Relaxed point defects in Sc2ZrO (Cmmm)

Each is one defect in a periodic cell, named by the atoms that it adds and removes. Nearby atoms may have rearranged, and its site needn't be the most stable one. Unless it was free, the lattice is the bulk crystal's, which may come from another functional.

One interstitial He atom (HeO12Sc24Zr12), relaxed in r2SCAN with the lattice free:
49
Lattice="9.6968 -0.0174 0 -4.8321 -9.0992 0 4.8484 -0.0087 -9.6219" pbc="T T T"
Sc 4.866 -7.679 -9.615
Sc 7.289 -6.018 -9.615
Sc 12.145 -3.133 -9.617
Sc 4.841 -1.465 -9.617
Zr 7.308 -9.104 -8.018
O 0.073 -9.047 -8.018
He 1.219 -6.829 -8.018
O 2.387 -4.632 -8.018
Zr 4.846 -4.592 -8.018
O 7.265 -4.553 -8.018
Zr 9.663 -4.404 -8.018
Zr 7.322 -0.191 -8.018
O 9.721 -0.044 -8.018
Sc 4.866 -7.679 -6.422
Sc 7.289 -6.018 -6.422
Sc 2.449 -3.116 -6.42
Sc 7.257 -3.094 -6.4
Sc 4.841 -1.465 -6.419
Sc 9.729 -1.504 -6.4
Sc -0.026 -7.674 -6.331
Sc 2.486 -6.006 -6.331
Zr 0.011 -4.561 -4.821
O 2.437 -4.565 -4.788
Zr 4.862 -4.572 -4.805
O 7.275 -4.567 -4.813
Zr 2.428 -0.008 -4.804
O 4.853 -0.015 -4.789
Zr 7.279 -0.02 -4.821
O 9.711 -0.031 -4.814
Sc 0.014 -7.652 -3.182
Sc 4.863 -7.66 -3.232
Sc 2.443 -6.028 -3.182
Sc 7.292 -6.037 -3.232
Sc 2.432 -3.098 -3.21
Sc 7.281 -3.106 -3.205
Sc 4.858 -1.483 -3.209
Sc 9.706 -1.492 -3.205
Zr 0.014 -4.563 -1.61
O 2.427 -4.559 -1.602
Zr 4.859 -4.569 -1.593
O 7.286 -4.574 -1.626
Zr 2.431 -0.012 -1.594
O 4.863 -0.022 -1.601
Zr 7.277 -0.017 -1.61
O 9.701 -0.024 -1.626
Sc 4.823 -7.683 -0.083
Sc -2.363 -5.997 -0.083
Sc 2.408 -3.086 -0.015
Sc 4.881 -1.495 -0.014
